Relaxed structures from a DFT study of Be on Ta's site in Ta2O5 (C2/c)

They can include metastable forms and reference structures, such as a clean host or a free molecule. Learned potentials proposed many of the starting structures, and made any amorphous part.

A periodic cell (BeO50Ta19, charge +1), relaxed in HSE06:
70
Lattice="6.4114 -7.3006 0.0282 -7.7548 -2.4335 5.341 -5.068 -7.3006 -5.3974" pbc="T T T"
Ta -0.683 -13.426 -4.156
Ta -3.645 -10.902 -4.05
O -5.413 -6.713 -3.913
O -1.791 -14.921 -3.371
O -1.791 -10.026 -3.409
Be -4.151 -6.128 -3.202
O -4.305 -9.449 -2.853
O 2.119 -11.927 -2.768
O -0.847 -12.368 -2.607
O -7.189 -9.993 -2.597
O -0.804 -7.611 -2.552
O -3.332 -11.746 -2.112
O 3.139 -9.386 -2.016
O -3.376 -6.915 -1.971
Ta -1.351 -10.839 -1.553
Ta -7.832 -8.5 -1.513
Ta -4.197 -13.187 -1.367
O -6.084 -7.813 -1.353
Ta -1.514 -6.147 -1.444
O 0.272 -5.403 -1.44
O -6.059 -12.794 -1.319
Ta 2.163 -10.95 -1.275
O 0.365 -10.191 -1.344
Ta -4.3 -8.527 -1.288
Ta 2.052 -6.02 -1.254
O -2.568 -14.264 -0.725
O -8.892 -11.781 -0.72
O -2.455 -9.365 -0.723
O 3.967 -6.96 -0.661
O -2.445 -4.524 -0.72
O -4.943 -10.034 -0.16
O 1.445 -7.517 -0.122
O -4.952 -5.103 -0.143
O 1.448 -2.537 -0.131
O -1.505 -11.863 0.041
O -7.896 -14.323 0.07
O -7.831 -9.449 0.073
O -1.461 -7.031 0.124
O -1.444 -2.168 0.096
O -4.03 -12.605 0.612
O 2.376 -5.131 0.609
O -10.304 -9.882 0.687
O -3.963 -7.649 0.67
O -3.938 -2.736 0.678
O -10.528 -8.491 0.973
Ta -8.496 -6.002 1.084
Ta -8.458 -10.935 1.18
Ta -2.118 -8.553 1.248
O -6.759 -6.758 1.245
Ta -2.131 -3.655 1.228
O -6.736 -11.665 1.318
O -0.332 -9.194 1.327
O -0.343 -4.314 1.303
Ta -4.966 -10.944 1.427
Ta 1.451 -8.497 1.423
Ta -4.966 -6.116 1.376
O -9.511 -7.856 1.743
O -3.123 -10.101 1.955
O -3.135 -5.192 1.985
O -5.622 -9.476 2.534
O -5.657 -4.578 2.489
O 0.758 -7.065 2.628
O -8.604 -5.176 2.71
O -2.163 -7.562 2.788
O -4.658 -6.931 3.329
O -4.621 -2.066 3.336
Ta -2.797 -10.934 3.921
Ta -2.808 -6.063 3.917
O -1.03 -10.221 3.953
Ta -5.658 -3.585 3.988

A periodic cell (BeO50Ta19, net moment 1 μB), relaxed in HSE06:
70
Lattice="6.4114 -7.3006 0.0282 -7.7548 -2.4335 5.341 -5.068 -7.3006 -5.3974" pbc="T T T"
Ta -0.669 -13.44 -4.14
Ta -3.651 -10.926 -4.08
O -5.393 -6.725 -3.913
O -1.783 -14.928 -3.365
O -1.797 -10.069 -3.434
Be -4.145 -6.098 -3.196
O -4.285 -9.452 -2.88
O 1.984 -11.92 -2.693
O -0.827 -12.382 -2.585
O -7.177 -10.006 -2.585
O -0.89 -7.521 -2.637
O -3.32 -11.758 -2.104
O 3.136 -9.402 -2.036
O -3.38 -6.897 -1.972
Ta -1.338 -10.801 -1.613
Ta -7.838 -8.495 -1.529
O 0.36 -10.124 -1.355
O -6.084 -7.814 -1.375
Ta -1.517 -6.142 -1.407
O 0.279 -5.42 -1.418
Ta -4.159 -13.196 -1.335
O -6.016 -12.831 -1.294
Ta -4.301 -8.53 -1.301
Ta 2.136 -10.929 -1.23
Ta 2.062 -6.041 -1.236
O -8.803 -11.873 -0.806
O -2.449 -9.357 -0.764
O -2.512 -14.23 -0.695
O -2.458 -4.521 -0.709
O 3.966 -6.976 -0.646
O 1.387 -2.745 -0.263
O -4.947 -10.014 -0.163
O 1.451 -7.536 -0.1
O -4.96 -5.091 -0.114
O -1.443 -11.768 0.04
O -7.866 -14.365 0.083
O -7.849 -9.403 0.073
O -1.437 -7.042 0.134
O -1.456 -2.184 0.091
O -10.293 -10.281 0.459
O -3.984 -12.549 0.613
O 2.396 -5.171 0.641
O -3.939 -7.661 0.655
O -3.944 -2.746 0.704
Ta -8.608 -10.882 1.094
O -10.617 -7.974 1.112
Ta -8.415 -5.887 1.066
O -6.777 -11.649 1.245
Ta -2.157 -8.583 1.244
O -6.751 -6.771 1.244
Ta -2.127 -3.67 1.243
O -0.342 -9.213 1.315
O -0.349 -4.346 1.328
Ta -5.06 -10.972 1.412
Ta -4.96 -6.092 1.42
Ta 1.419 -8.52 1.451
O -9.615 -7.565 1.845
O -3.133 -10.1 1.968
O -3.078 -5.237 1.966
O -5.589 -4.632 2.511
O -5.638 -9.499 2.554
O 0.781 -7.08 2.657
O -8.549 -5.14 2.724
O -2.12 -7.607 2.782
O -4.619 -6.995 3.332
O -4.62 -2.085 3.327
Ta -2.809 -10.939 3.914
Ta -2.765 -6.105 3.924
O -1.035 -10.24 3.96
Ta -5.672 -3.595 4.079

A periodic cell (BeO50Ta19, charge -1), relaxed in HSE06:
70
Lattice="6.4114 -7.3006 0.0282 -7.7548 -2.4335 5.341 -5.068 -7.3006 -5.3974" pbc="T T T"
Ta -0.619 -13.502 -4.135
Ta -3.624 -10.954 -4.052
O -5.429 -6.995 -3.984
Be -3.807 -6.765 -3.798
O -1.812 -14.936 -3.351
O -1.82 -10.086 -3.427
O 2.251 -11.807 -2.956
O -4.302 -9.502 -2.843
O -0.759 -12.415 -2.613
O -7.208 -9.983 -2.623
O -0.802 -7.62 -2.565
O -3.309 -11.828 -2.092
O -3.333 -6.983 -2.141
O 3.163 -9.376 -2.022
Ta -1.478 -6.093 -1.554
Ta -1.34 -10.907 -1.521
Ta -7.852 -8.507 -1.503
O 0.404 -10.238 -1.399
O -6.098 -7.838 -1.357
Ta -4.178 -13.241 -1.285
O -6.032 -12.807 -1.269
Ta 2.197 -10.969 -1.326
Ta -4.276 -8.496 -1.318
O 0.331 -5.439 -1.287
Ta 2.104 -6.031 -1.221
O -8.868 -11.853 -0.736
O -2.458 -9.394 -0.747
O -2.452 -4.524 -0.707
O -2.575 -14.301 -0.648
O 3.958 -6.954 -0.644
O -4.963 -9.992 -0.16
O -4.924 -5.126 -0.21
O 1.394 -2.717 -0.21
O 1.466 -7.544 -0.082
O -1.444 -11.888 0.002
O -7.849 -14.398 0.07
O -7.907 -9.451 0.073
O -1.498 -7.028 0.082
O -1.458 -2.173 0.061
O -3.955 -12.496 0.647
O -10.441 -10.125 0.612
O -3.97 -7.623 0.625
O -3.966 -2.766 0.594
O 2.416 -5.179 0.66
O -5.123 -14.898 1.219
Ta -8.614 -10.923 1.156
Ta -2.122 -8.493 1.188
Ta -8.506 -6.06 1.221
Ta -2.112 -3.655 1.203
O -6.79 -11.597 1.271
O -0.343 -9.202 1.303
O -6.704 -6.71 1.257
O -0.351 -4.34 1.341
Ta -5.019 -10.924 1.407
Ta 1.436 -8.537 1.438
Ta -4.945 -6.04 1.389
O -3.154 -10.024 1.975
O -3.092 -5.188 1.984
O -9.198 -7.527 2.115
O -5.596 -4.58 2.533
O -5.648 -9.479 2.566
O 0.758 -7.108 2.693
O -8.461 -4.995 2.716
O -2.125 -7.548 2.769
O -4.616 -6.958 3.328
O -4.624 -2.108 3.331
Ta -2.781 -10.897 3.89
Ta -2.776 -6.101 3.939
O -1.007 -10.173 4.007
Ta -5.671 -3.587 4.112

A periodic cell (BeO50Ta19, charge -2, net moment 1 μB), relaxed in HSE06:
70
Lattice="6.4114 -7.3006 0.0282 -7.7548 -2.4335 5.341 -5.068 -7.3006 -5.3974" pbc="T T T"
Ta -0.744 -13.438 -4.146
Be 2.082 -12.823 -4.11
O 0.997 -13.93 -4.045
Ta -3.644 -11.016 -3.886
O -1.774 -10.069 -3.392
O -1.768 -14.971 -3.35
O 2.116 -11.878 -2.867
O -4.299 -9.463 -2.835
O -0.818 -12.432 -2.586
O -7.198 -10.008 -2.598
O -0.752 -7.611 -2.576
O -3.294 -11.81 -2.048
O 3.157 -9.405 -1.991
O -3.255 -7 -1.85
Ta -7.861 -8.513 -1.47
Ta -1.54 -6.104 -1.548
O -6.079 -12.68 -1.391
Ta -1.451 -10.984 -1.443
O 0.341 -10.28 -1.372
Ta 2.125 -10.979 -1.32
Ta -4.278 -8.482 -1.297
O -6.097 -7.844 -1.344
O 0.322 -5.435 -1.319
Ta -4.359 -13.514 -1.151
Ta 2.074 -6.048 -1.238
O -8.823 -11.855 -0.759
O -2.434 -14.272 -0.675
O -2.464 -9.414 -0.69
O 3.958 -6.957 -0.656
O -2.461 -4.52 -0.696
O -4.936 -5.148 -0.17
O -5.03 -14.827 -0.087
O -4.958 -9.987 -0.133
O 1.479 -7.576 -0.105
O 1.494 -2.602 -0.028
O -7.896 -14.312 0.087
O -1.405 -11.899 0.115
O -7.959 -9.495 0.1
O -1.424 -7.028 0.125
O -1.454 -2.153 0.114
O -10.275 -10.176 0.588
O -3.908 -12.49 0.664
O -3.957 -7.663 0.69
O 2.411 -5.185 0.655
O -3.954 -2.775 0.676
Ta -8.457 -11.045 1.23
Ta -2.08 -8.483 1.19
Ta -8.52 -6.112 1.247
Ta -2.147 -3.651 1.218
O -6.676 -11.689 1.293
O -0.322 -9.238 1.328
O -6.721 -6.783 1.299
O -0.35 -4.328 1.31
Ta -4.913 -10.93 1.416
Ta 1.439 -8.532 1.45
Ta -4.957 -6.109 1.392
O -3.116 -10.057 2
O -3.118 -5.211 1.972
O -9.351 -7.573 2.067
O -5.619 -4.638 2.53
O -5.637 -9.494 2.555
O 0.803 -7.077 2.598
O -2.114 -7.574 2.787
O -8.487 -5.075 2.77
O -4.632 -6.974 3.331
O -4.632 -2.121 3.363
Ta -2.78 -10.919 3.916
Ta -2.775 -6.077 3.91
O -1.002 -10.239 4.006
Ta -5.659 -3.658 4.084

A periodic cell (BeO50Ta19, charge -3), relaxed in HSE06:
70
Lattice="6.4114 -7.3006 0.0282 -7.7548 -2.4335 5.341 -5.068 -7.3006 -5.3974" pbc="T T T"
O 1.018 -13.938 -4.052
Ta -0.728 -13.451 -4.134
Be 2.099 -12.834 -4.113
Ta -3.63 -11.01 -3.915
O -1.763 -14.967 -3.376
O -1.781 -10.097 -3.391
O 2.119 -11.889 -2.869
O -4.278 -9.476 -2.833
O -0.798 -12.448 -2.576
O -7.179 -10.003 -2.617
O -0.763 -7.61 -2.556
O -3.285 -11.839 -2.027
O 3.143 -9.41 -2.001
O -3.258 -6.996 -1.845
Ta -1.458 -10.988 -1.454
Ta -7.848 -8.529 -1.466
Ta -1.54 -6.11 -1.537
O -6.069 -12.681 -1.392
O 0.341 -10.291 -1.372
O -6.079 -7.821 -1.392
Ta 2.118 -10.989 -1.32
Ta -4.286 -8.478 -1.291
O 0.326 -5.445 -1.302
Ta -4.348 -13.511 -1.157
Ta 2.079 -6.057 -1.223
O -8.813 -11.87 -0.767
O -2.428 -14.281 -0.668
O -2.452 -9.414 -0.691
O 3.966 -6.962 -0.656
O -2.46 -4.518 -0.695
O -4.937 -5.138 -0.154
O -5.022 -14.823 -0.085
O -4.945 -9.978 -0.13
O 1.483 -7.587 -0.099
O 1.454 -2.744 -0.107
O -7.88 -14.323 0.091
O -1.41 -11.899 0.113
O -7.796 -9.476 0.087
O -1.429 -7.023 0.136
O -1.456 -2.161 0.096
O -10.223 -10.222 0.533
O -3.918 -12.488 0.673
O -3.963 -7.646 0.699
O 2.435 -5.216 0.678
O -3.954 -2.781 0.668
Ta -8.579 -10.966 1.195
Ta -2.11 -8.485 1.194
Ta -8.524 -6.112 1.24
Ta -2.128 -3.66 1.211
O -6.724 -11.649 1.266
O -0.334 -9.226 1.331
O -6.722 -6.766 1.311
O -0.348 -4.343 1.333
Ta -4.985 -10.951 1.411
Ta -4.97 -6.056 1.441
Ta 1.438 -8.554 1.457
O -3.124 -10.053 2.006
O -3.091 -5.217 1.974
O -9.345 -7.569 2.077
O -5.637 -9.495 2.567
O 0.806 -7.082 2.599
O -5.575 -4.618 2.576
O -2.108 -7.583 2.798
O -8.485 -5.07 2.76
O -4.62 -6.986 3.345
O -4.601 -2.111 3.348
Ta -2.777 -10.919 3.898
Ta -2.764 -6.085 3.922
O -1.001 -10.246 4.035
Ta -5.646 -3.628 4.202

A periodic cell (BeO50Ta19, charge +3), relaxed in DD-RSH-CAM:
70
Lattice="6.4114 -7.3006 0.0282 -7.7548 -2.4335 5.341 -5.068 -7.3006 -5.3974" pbc="T T T"
Ta -0.627 -13.451 -4.169
Ta -3.554 -10.84 -4.042
O -5.441 -6.893 -3.921
Be -4.068 -7.543 -3.475
O -1.799 -9.997 -3.404
O -1.827 -14.875 -3.307
O -4.261 -9.126 -2.974
O -0.841 -12.359 -2.626
O -7.218 -9.933 -2.58
O -0.89 -7.538 -2.639
O -3.334 -11.613 -2.069
O 3.106 -9.478 -2.031
O -3.403 -7.013 -1.983
Ta -1.318 -10.865 -1.562
Ta -7.873 -8.423 -1.494
Ta -1.616 -6.178 -1.466
O 0.45 -10.268 -1.428
O 0.211 -5.447 -1.406
Ta -4.2 -13.026 -1.268
O -6.071 -12.761 -1.278
O -6.11 -7.88 -1.255
Ta 1.983 -5.986 -1.208
Ta -4.316 -8.594 -1.141
Ta 2.199 -10.77 -0.859
O -2.563 -14.157 -0.7
O -8.92 -11.791 -0.716
O -2.455 -9.391 -0.682
O -2.52 -4.517 -0.676
O 3.959 -6.971 -0.608
O -4.951 -5.119 -0.178
O 1.424 -2.578 -0.173
O -4.958 -10.105 -0.146
O -1.462 -11.804 0.041
O 1.442 -7.465 -0.05
O -7.867 -14.351 0.076
O -8.014 -9.425 0.073
O -1.519 -7.036 0.119
O -1.516 -2.219 0.096
O -10.584 -8.593 0.28
O -3.996 -12.516 0.646
O 2.362 -5.07 0.607
O -10.622 -9.959 0.692
O -3.99 -7.659 0.655
O -4.017 -2.676 0.735
Ta -8.441 -10.93 1.143
Ta -8.451 -5.915 1.133
Ta -2.109 -8.552 1.248
O -6.751 -11.637 1.334
O -10.807 -7.793 1.304
O -6.746 -6.722 1.27
Ta -2.01 -3.661 1.326
O -0.338 -9.148 1.372
Ta -4.958 -6.107 1.392
Ta -4.984 -10.909 1.535
O -0.269 -4.257 1.46
Ta 1.364 -8.288 1.581
O -3.161 -10.061 2.026
O -9.6 -7.503 1.954
O -3.123 -5.164 2.002
O -5.659 -4.564 2.432
O -5.653 -9.476 2.59
O 0.714 -6.938 2.702
O -8.544 -5.057 2.725
O -2.179 -7.535 2.779
O -4.679 -6.924 3.317
O -4.663 -2.056 3.331
Ta -2.803 -6.094 3.915
Ta -2.772 -10.905 3.953
O -1.024 -10.244 3.992
Ta -5.647 -3.631 3.952

A periodic cell (BeO50Ta19, charge +2, net moment 1 μB), relaxed in DD-RSH-CAM:
70
Lattice="6.4114 -7.3006 0.0282 -7.7548 -2.4335 5.341 -5.068 -7.3006 -5.3974" pbc="T T T"
Ta -0.564 -13.513 -4.162
Ta -3.546 -10.879 -4.051
O -5.372 -6.975 -3.966
Be -3.908 -7.624 -3.602
O -1.781 -10.064 -3.393
O -1.808 -14.899 -3.322
O -4.232 -9.198 -2.97
O -0.773 -12.41 -2.617
O -7.201 -9.949 -2.578
O -0.864 -7.519 -2.634
O -3.304 -11.692 -2.053
O 3.089 -9.489 -2.045
O -3.348 -7.038 -2.05
Ta -1.314 -10.894 -1.599
Ta -7.854 -8.421 -1.499
Ta -1.609 -6.177 -1.456
O 0.453 -10.283 -1.441
O 0.224 -5.451 -1.405
O -6.054 -12.761 -1.276
O -6.088 -7.86 -1.296
Ta -4.198 -13.092 -1.231
Ta -4.303 -8.58 -1.168
Ta 1.995 -5.999 -1.182
Ta 2.192 -10.771 -0.853
O -2.488 -14.16 -0.701
O -8.87 -11.852 -0.738
O -2.442 -9.407 -0.701
O -2.531 -4.53 -0.704
O 3.971 -7.001 -0.597
O 1.387 -2.738 -0.24
O -4.962 -10.057 -0.139
O -4.951 -5.107 -0.148
O 1.442 -7.491 -0.041
O -7.832 -14.406 0.079
O -1.415 -11.789 0.055
O -7.97 -9.4 0.07
O -1.506 -7.035 0.103
O -1.535 -2.251 0.078
O -4.891 -14.768 0.29
O -3.947 -12.439 0.645
O -10.467 -10.266 0.641
O -3.967 -7.639 0.639
O 2.388 -5.124 0.63
O -4.02 -2.691 0.75
Ta -8.581 -10.866 1.118
Ta -8.427 -5.884 1.108
Ta -2.148 -8.572 1.25
O -6.796 -11.608 1.295
O -6.738 -6.718 1.291
Ta -1.998 -3.677 1.337
O -0.35 -9.146 1.365
Ta -5.074 -10.923 1.513
O -11.028 -7.625 1.461
Ta -4.96 -6.065 1.454
O -0.266 -4.294 1.467
Ta 1.354 -8.326 1.59
O -9.699 -7.445 1.855
O -3.153 -10.058 2.044
O -3.086 -5.182 1.996
O -5.589 -4.58 2.527
O -5.642 -9.483 2.61
O 0.725 -6.968 2.711
O -8.535 -5.075 2.731
O -2.158 -7.539 2.764
O -4.648 -6.963 3.33
O -4.663 -2.046 3.365
Ta -2.778 -10.929 3.929
Ta -2.786 -6.11 3.943
O -1.025 -10.266 4.027
Ta -5.645 -3.598 4.098

A periodic cell (BeO50Ta19, charge +1), relaxed in DD-RSH-CAM:
70
Lattice="6.4114 -7.3006 0.0282 -7.7548 -2.4335 5.341 -5.068 -7.3006 -5.3974" pbc="T T T"
Ta -0.687 -13.42 -4.159
Ta -3.641 -10.893 -4.041
O -5.424 -6.688 -3.891
O -1.791 -14.913 -3.362
O -1.787 -10.016 -3.401
Be -4.154 -6.129 -3.185
O -4.29 -9.457 -2.832
O 2.131 -11.942 -2.738
O -0.866 -12.357 -2.625
O -7.203 -9.984 -2.615
O -0.818 -7.608 -2.562
O -3.335 -11.752 -2.121
O 3.139 -9.396 -2.025
O -3.383 -6.926 -1.966
Ta -1.356 -10.839 -1.563
Ta -7.837 -8.507 -1.523
Ta -1.521 -6.154 -1.45
Ta -4.192 -13.186 -1.371
O -6.087 -7.847 -1.353
O 0.273 -5.438 -1.438
O -6.057 -12.828 -1.318
Ta 2.168 -10.954 -1.263
O 0.365 -10.221 -1.346
Ta -4.297 -8.532 -1.278
Ta 2.056 -6.026 -1.247
O -2.573 -14.268 -0.719
O -8.887 -11.788 -0.714
O -2.454 -9.373 -0.714
O -2.444 -4.534 -0.712
O 3.975 -6.971 -0.649
O -4.931 -10.025 -0.141
O 1.464 -7.511 -0.108
O -4.934 -5.092 -0.122
O 1.465 -2.513 -0.104
O -1.516 -11.87 0.019
O -7.91 -14.335 0.053
O -7.844 -9.454 0.056
O -1.475 -7.041 0.105
O -1.457 -2.181 0.073
O -4.026 -12.591 0.596
O 2.364 -5.116 0.595
O -10.295 -9.864 0.688
O -3.964 -7.642 0.665
O -3.938 -2.726 0.673
O -10.522 -8.496 0.994
Ta -8.498 -5.995 1.068
Ta -8.462 -10.925 1.175
Ta -2.122 -8.548 1.24
O -6.756 -6.724 1.238
Ta -2.136 -3.65 1.22
O -6.736 -11.628 1.319
O -0.332 -9.161 1.328
O -0.343 -4.278 1.302
Ta -4.961 -10.938 1.434
Ta 1.456 -8.489 1.429
Ta -4.958 -6.113 1.381
O -9.515 -7.865 1.742
O -3.123 -10.089 1.964
O -3.131 -5.184 1.994
O -5.641 -4.589 2.507
O -5.605 -9.482 2.55
O 0.776 -7.064 2.632
O -8.621 -5.171 2.685
O -2.174 -7.553 2.771
O -4.657 -6.939 3.321
O -4.625 -2.073 3.328
Ta -2.804 -10.94 3.909
O -1.03 -10.261 3.941
Ta -2.81 -6.072 3.909
Ta -5.651 -3.593 3.99

A periodic cell (BeO50Ta19, net moment 1 μB), relaxed in DD-RSH-CAM:
70
Lattice="6.4114 -7.3006 0.0282 -7.7548 -2.4335 5.341 -5.068 -7.3006 -5.3974" pbc="T T T"
Ta -0.675 -13.433 -4.143
Ta -3.646 -10.918 -4.073
O -5.403 -6.697 -3.891
O -1.783 -14.918 -3.356
O -1.797 -10.057 -3.426
Be -4.156 -6.097 -3.168
O -4.272 -9.459 -2.864
O 1.997 -11.929 -2.666
O -0.907 -7.516 -2.652
O -0.843 -12.368 -2.604
O -7.191 -9.995 -2.605
O -3.322 -11.763 -2.115
O 3.138 -9.41 -2.043
O -3.386 -6.907 -1.966
Ta -1.344 -10.804 -1.616
Ta -7.844 -8.504 -1.537
O 0.357 -10.155 -1.352
O -6.087 -7.849 -1.375
Ta -1.521 -6.146 -1.415
O 0.281 -5.453 -1.416
Ta -4.155 -13.194 -1.34
O -6.015 -12.863 -1.296
Ta -4.299 -8.537 -1.293
Ta 2.14 -10.929 -1.219
Ta 2.066 -6.047 -1.229
O -8.796 -11.888 -0.797
O -2.45 -9.364 -0.757
O -2.524 -14.24 -0.687
O -2.458 -4.53 -0.701
O 3.972 -6.984 -0.636
O 1.402 -2.735 -0.248
O -4.932 -10.007 -0.145
O 1.469 -7.53 -0.088
O -4.944 -5.08 -0.095
O -1.466 -11.783 0.017
O -7.878 -14.378 0.064
O -7.859 -9.412 0.055
O -1.451 -7.052 0.113
O -1.468 -2.195 0.069
O -10.275 -10.279 0.438
O -3.988 -12.542 0.598
O -3.939 -7.655 0.649
O 2.389 -5.159 0.63
O -3.942 -2.736 0.697
Ta -8.607 -10.881 1.089
O -10.61 -7.97 1.148
Ta -8.425 -5.889 1.057
O -6.771 -11.616 1.246
Ta -2.161 -8.577 1.236
O -6.749 -6.732 1.237
Ta -2.13 -3.665 1.234
O -0.341 -9.18 1.314
O -0.349 -4.311 1.327
Ta -5.051 -10.964 1.419
Ta -4.952 -6.088 1.425
Ta 1.423 -8.513 1.456
O -9.615 -7.553 1.867
O -3.129 -10.088 1.976
O -3.075 -5.228 1.973
O -5.57 -4.642 2.525
O -5.621 -9.506 2.57
O 0.797 -7.081 2.661
O -8.562 -5.126 2.699
O -2.132 -7.598 2.762
O -4.62 -7.002 3.324
O -4.622 -2.094 3.315
Ta -2.812 -10.943 3.905
Ta -2.768 -6.113 3.917
O -1.033 -10.274 3.959
Ta -5.667 -3.605 4.079

A periodic cell (BeO50Ta19, charge -1), relaxed in DD-RSH-CAM:
70
Lattice="6.4114 -7.3006 0.0282 -7.7548 -2.4335 5.341 -5.068 -7.3006 -5.3974" pbc="T T T"
Ta -0.618 -13.502 -4.143
Ta -3.622 -10.944 -4.051
O -5.438 -6.99 -3.979
Be -3.814 -6.777 -3.779
O -1.82 -10.072 -3.427
O -1.809 -14.927 -3.343
O 2.257 -11.832 -2.908
O -4.292 -9.506 -2.829
O -0.771 -12.403 -2.638
O -7.221 -9.973 -2.639
O -0.822 -7.605 -2.591
O -3.308 -11.824 -2.107
O -3.335 -7.003 -2.136
O 3.165 -9.387 -2.03
Ta -1.48 -6.098 -1.561
Ta -1.339 -10.905 -1.537
Ta -7.856 -8.511 -1.516
O 0.404 -10.263 -1.398
O -6.1 -7.872 -1.355
Ta -4.167 -13.233 -1.295
O -6.029 -12.843 -1.27
Ta 2.204 -10.971 -1.306
Ta -4.276 -8.506 -1.309
O 0.331 -5.479 -1.287
Ta 2.107 -6.037 -1.213
O -8.862 -11.865 -0.729
O -2.457 -9.398 -0.739
O -2.453 -4.533 -0.697
O -2.579 -14.301 -0.647
O 3.961 -6.963 -0.635
O -4.911 -5.112 -0.18
O 1.404 -2.706 -0.201
O -4.948 -9.99 -0.141
O 1.486 -7.539 -0.068
O -1.46 -11.891 -0.028
O -7.928 -9.458 0.05
O -1.471 -2.182 0.041
O -7.855 -14.413 0.052
O -1.51 -7.035 0.066
O -3.961 -12.495 0.636
O -10.441 -10.13 0.606
O -3.97 -7.617 0.622
O 2.406 -5.164 0.645
O -3.961 -2.753 0.598
Ta -8.615 -10.918 1.142
Ta -2.127 -8.488 1.178
Ta -8.51 -6.05 1.208
Ta -2.115 -3.651 1.199
O -5.121 -14.912 1.282
O -6.79 -11.566 1.273
O -0.342 -9.166 1.303
O -6.704 -6.671 1.252
O -0.351 -4.304 1.335
Ta -5.017 -10.922 1.416
Ta 1.438 -8.529 1.445
Ta -4.941 -6.038 1.401
O -3.156 -10.013 1.982
O -3.091 -5.18 1.991
O -9.181 -7.505 2.133
O -5.632 -9.488 2.583
O -5.581 -4.589 2.552
O -2.138 -7.538 2.749
O 0.777 -7.103 2.693
O -8.475 -4.974 2.687
O -4.613 -6.968 3.325
O -4.628 -2.111 3.325
Ta -2.783 -10.901 3.88
Ta -2.776 -6.11 3.931
O -1.006 -10.205 4.005
Ta -5.668 -3.589 4.115

A periodic cell (BeO50Ta19, charge -2, net moment 1 μB), relaxed in DD-RSH-CAM:
70
Lattice="6.4114 -7.3006 0.0282 -7.7548 -2.4335 5.341 -5.068 -7.3006 -5.3974" pbc="T T T"
Ta -0.759 -13.432 -4.153
Be 2.061 -12.799 -4.106
O 0.979 -13.895 -4.049
Ta -3.641 -11.006 -3.889
O -1.771 -10.061 -3.395
O -1.772 -14.964 -3.339
O 2.12 -11.878 -2.854
O -4.28 -9.466 -2.823
O -0.833 -12.421 -2.605
O -7.214 -10.001 -2.618
O -0.773 -7.601 -2.601
O -3.288 -11.807 -2.059
O 3.163 -9.415 -1.995
O -3.252 -7.014 -1.838
Ta -1.549 -6.111 -1.557
Ta -1.454 -10.985 -1.456
Ta -7.863 -8.52 -1.471
O -6.083 -12.71 -1.394
O 0.342 -10.306 -1.373
Ta 2.127 -10.982 -1.314
Ta -4.276 -8.493 -1.286
O -6.096 -7.88 -1.34
O 0.321 -5.476 -1.318
Ta 2.072 -6.054 -1.233
Ta -4.361 -13.516 -1.137
O -8.82 -11.863 -0.754
O -2.439 -14.288 -0.661
O -2.463 -9.42 -0.682
O 3.957 -6.968 -0.65
O -2.465 -4.531 -0.69
O -4.923 -5.141 -0.156
O -5.033 -14.807 -0.067
O -4.939 -9.985 -0.116
O 1.495 -7.566 -0.08
O 1.505 -2.61 -0.029
O -7.916 -14.319 0.068
O -1.418 -11.905 0.09
O -7.956 -9.511 0.08
O -1.431 -7.034 0.114
O -1.466 -2.164 0.097
O -10.274 -10.168 0.58
O 2.407 -5.178 0.647
O -3.905 -12.483 0.657
O -3.958 -7.656 0.685
O -3.953 -2.767 0.671
Ta -8.451 -11.044 1.22
Ta -2.077 -8.476 1.18
Ta -8.515 -6.101 1.241
Ta -2.151 -3.648 1.21
O -6.672 -11.663 1.304
O -0.321 -9.209 1.333
O -6.715 -6.751 1.294
O -0.349 -4.293 1.313
Ta -4.901 -10.925 1.429
Ta -4.948 -6.108 1.394
Ta 1.445 -8.529 1.462
O -3.121 -10.051 2.006
O -3.119 -5.204 1.977
O -9.327 -7.55 2.088
O -5.608 -4.643 2.54
O -5.624 -9.507 2.573
O 0.815 -7.091 2.627
O -8.493 -5.054 2.747
O -2.128 -7.567 2.768
O -4.636 -6.982 3.323
O -4.629 -2.133 3.36
Ta -2.781 -10.923 3.914
Ta -2.782 -6.085 3.902
O -0.999 -10.273 4.007
Ta -5.654 -3.672 4.085

A periodic cell (BeO50Ta19, charge -3), relaxed in DD-RSH-CAM:
70
Lattice="6.4114 -7.3006 0.0282 -7.7548 -2.4335 5.341 -5.068 -7.3006 -5.3974" pbc="T T T"
O 0.995 -13.897 -4.052
Ta -0.749 -13.44 -4.143
Be 2.081 -12.813 -4.104
Ta -3.631 -11.002 -3.909
O -1.763 -14.958 -3.365
O -1.781 -10.088 -3.389
O 2.123 -11.887 -2.848
O -4.264 -9.482 -2.815
O -0.818 -12.434 -2.594
O -7.195 -9.994 -2.635
O -0.784 -7.597 -2.586
O -3.282 -11.837 -2.037
O 3.147 -9.418 -2.006
O -3.252 -7.011 -1.831
Ta -1.465 -10.988 -1.463
Ta -7.851 -8.533 -1.471
Ta -1.544 -6.118 -1.542
O -6.072 -12.711 -1.392
O 0.338 -10.316 -1.372
O -6.078 -7.851 -1.392
Ta 2.119 -10.986 -1.31
Ta -4.285 -8.488 -1.281
O 0.327 -5.48 -1.306
Ta 2.078 -6.063 -1.217
Ta -4.348 -13.513 -1.145
O -8.806 -11.886 -0.768
O -2.432 -14.294 -0.654
O -2.45 -9.417 -0.683
O 3.966 -6.969 -0.65
O -2.466 -4.528 -0.69
O -5.022 -14.803 -0.063
O -4.928 -9.972 -0.108
O 1.498 -7.576 -0.076
O -4.924 -5.129 -0.139
O 1.467 -2.741 -0.097
O -7.903 -14.33 0.069
O -1.425 -11.905 0.09
O -7.801 -9.492 0.064
O -1.437 -7.032 0.123
O -1.472 -2.171 0.077
O -10.201 -10.241 0.51
O -3.917 -12.485 0.668
O -3.955 -7.644 0.693
O 2.423 -5.204 0.668
O -3.955 -2.772 0.668
Ta -8.574 -10.972 1.182
Ta -2.105 -8.482 1.188
Ta -8.52 -6.103 1.235
Ta -2.134 -3.654 1.204
O -6.715 -11.628 1.268
O -0.328 -9.198 1.334
O -6.719 -6.736 1.308
O -0.35 -4.309 1.332
Ta -4.977 -10.948 1.422
Ta -4.964 -6.059 1.44
Ta 1.444 -8.547 1.469
O -3.12 -10.046 2.015
O -3.092 -5.21 1.975
O -9.322 -7.545 2.1
O -5.622 -9.508 2.586
O 0.819 -7.094 2.626
O -5.557 -4.633 2.585
O -8.495 -5.052 2.742
O -2.117 -7.576 2.779
O -4.622 -6.996 3.334
O -4.6 -2.122 3.342
Ta -2.779 -10.919 3.894
Ta -2.766 -6.093 3.909
O -0.998 -10.279 4.04
Ta -5.641 -3.64 4.2
